Relaxed structures: C2/m TaTe2(20-1) on Fm-3m PaN(110)

2 cells of TaTe2(20-1) on 4 of PaN(110), with [010] along [1-10]; the film is strained by +2.0% and −4.9% in the plane and +1.8% along its normal. The learned potential PET-MAD placed the film on the substrate, for up to three pairs of terminations. DFT then relaxed up to 6 Å on each side of the interface, with the rest of the substrate held and the rest of the film rigid, and the same atoms of each slab alone.

The interface (28 N, 28 Pa, 12 Ta and 24 Te atoms), relaxed in r2SCAN+rVV10:
92
Lattice="3.4898 0 0 0 19.7414 0 0 0 38.4" pbc="T T F"
Pa 0.007 4.901 7.294
Pa 0.007 9.837 7.294
Pa 0.007 14.772 7.294
Pa 0.007 19.707 7.294
N 0.005 2.543 7.421
N 0.005 7.479 7.421
N 0.005 12.414 7.421
N 0.005 17.349 7.421
N 1.743 4.929 8.831
N 1.743 9.864 8.831
N 1.743 14.8 8.831
N 1.743 19.735 8.831
Pa 1.752 2.454 8.859
Pa 1.752 7.39 8.859
Pa 1.752 12.325 8.859
Pa 1.752 17.261 8.859
Pa 0.009 0.001 10.658
N 0.001 2.484 10.74
Pa 0.009 4.936 10.658
N 0.001 7.419 10.74
Pa 0.009 9.872 10.658
N 0.001 12.354 10.74
Pa 0.009 14.807 10.658
N 0.001 17.29 10.74
N 1.745 0 12.413
Pa 1.745 2.468 12.413
N 1.745 4.935 12.413
Pa 1.745 7.403 12.413
N 1.745 9.871 12.413
Pa 1.745 12.338 12.413
N 1.745 14.806 12.413
Pa 1.745 17.274 12.413
N 0 12.344 14.107
Pa 3.489 14.809 14.148
N 0 17.284 14.108
Pa 3.489 0.009 14.195
N 0 2.459 14.195
Pa 3.489 4.935 14.179
N 0 7.415 14.165
Pa 3.489 9.872 14.176
Pa 1.745 7.416 15.93
Pa 1.745 12.367 15.856
Pa 1.744 17.243 15.856
N 1.744 0.003 16.014
Pa 1.744 2.475 15.974
N 1.745 9.891 15.997
N 1.746 14.812 16.003
N 1.744 4.949 16.084
N 3.489 2.8 17.386
N 0 7.154 17.355
N 0 12.369 17.376
N 3.489 17.128 17.383
Pa 0.001 14.802 17.633
Pa 0 10.07 17.652
Pa 3.487 19.47 17.69
Pa 3.489 4.98 17.793
Te 1.733 11.381 20.241
Te 1.736 18.122 20.189
Te 3.479 1.485 20.327
Te 3.477 8.311 20.332
Te 1.735 4.853 20.669
Te 3.476 14.69 20.808
Ta 1.735 2.276 22.234
Ta 3.477 12.101 22.221
Ta 3.48 19.054 22.219
Ta 3.478 6.509 22.271
Ta 1.734 9.358 22.296
Ta 1.733 16.389 22.293
Te 3.479 3.939 23.689
Te 1.732 13.768 23.732
Te 1.735 0.455 24.159
Te 1.734 7.253 24.238
Te 3.478 10.366 24.253
Te 3.478 17.084 24.277
Te 1.731 4.833 27.226
Te 3.476 14.704 27.226
Te 3.48 1.718 27.272
Te 1.735 11.589 27.272
Te 3.476 8.18 27.771
Te 1.732 18.051 27.771
Ta 1.732 2.754 29.221
Ta 3.475 5.58 29.184
Ta 3.477 12.625 29.221
Ta 1.73 15.451 29.184
Ta 1.733 9.802 29.278
Ta 3.478 19.672 29.278
Te 1.73 7.2 30.726
Te 3.475 17.07 30.726
Te 1.733 0.675 31.235
Te 3.48 3.802 31.182
Te 3.478 10.545 31.235
Te 1.736 13.673 31.182

The strained slab of C2/m TaTe2(20-1) alone (12 Ta and 24 Te atoms), relaxed in r2SCAN+rVV10:
36
Lattice="3.4898 0 0 0 19.7414 0 0 0 24" pbc="T T F"
Te 3.47 1.62 6.541
Te 1.721 11.49 6.541
Te 3.467 8.345 6.604
Te 1.725 18.217 6.606
Te 1.722 4.975 7.071
Te 3.47 14.846 7.074
Ta 1.726 2.383 8.505
Ta 3.468 12.253 8.505
Ta 3.466 6.584 8.63
Ta 1.722 9.447 8.561
Ta 1.725 16.456 8.632
Ta 3.47 19.319 8.562
Te 3.47 3.997 10.03
Te 1.721 13.867 10.03
Te 1.726 0.602 10.502
Te 3.468 10.47 10.501
Te 1.722 7.375 10.565
Te 3.47 17.249 10.567
Te 1.728 5.058 13.409
Te 3.473 14.929 13.409
Te 3.477 1.943 13.455
Te 1.732 11.814 13.455
Te 3.473 8.405 13.954
Te 1.729 18.276 13.954
Ta 1.729 2.979 15.403
Ta 3.472 5.805 15.366
Ta 3.474 12.85 15.403
Ta 1.727 15.675 15.366
Ta 3.475 0.156 15.461
Ta 1.73 10.027 15.461
Te 1.728 7.425 16.908
Te 3.472 17.295 16.908
Te 1.73 0.899 17.417
Te 3.477 4.027 17.364
Te 3.475 10.77 17.417
Te 1.733 13.898 17.364
